Relaxed crystal structures

CaNbN2 (P4/nmm), relaxed in r2SCAN:
{"group": "P4/nmm", "origin": 2, "cell": {"a": 3.904, "c": 7.797}, "sites": [["Ca", "2c", 0.25, 0.25, 0.8582], ["Nb", "2c", 0.25, 0.25, 0.4061], ["N", "2b", 0.75, 0.25, 0.5], ["N", "2c", 0.25, 0.25, 0.1598]]}

CaReN3 (Cc), relaxed in r2SCAN:
{"group": "Cc", "cell": {"a": 11.166, "b": 6.458, "c": 5.914, "beta": 88.27}, "sites": [["Ca", "4a", 0.168, 0.296, 0.975], ["Re", "4a", 0.0244, 0.1518, 0.4331], ["N", "4a", 0.1018, 0.3799, 0.3583], ["N", "4a", 0.8726, 0.1917, 0.433], ["N", "4a", 0.076, 0.0424, 0.7119]]}

CaSnN2 (I-42d), relaxed in r2SCAN:
{"group": "I-42d", "cell": {"a": 5.647, "c": 7.918}, "sites": [["Sn", "4a", 0, 0, 0], ["Ca", "4b", 0, 0, 0.5], ["N", "8d", 0.2036, 0.25, 0.125]]}
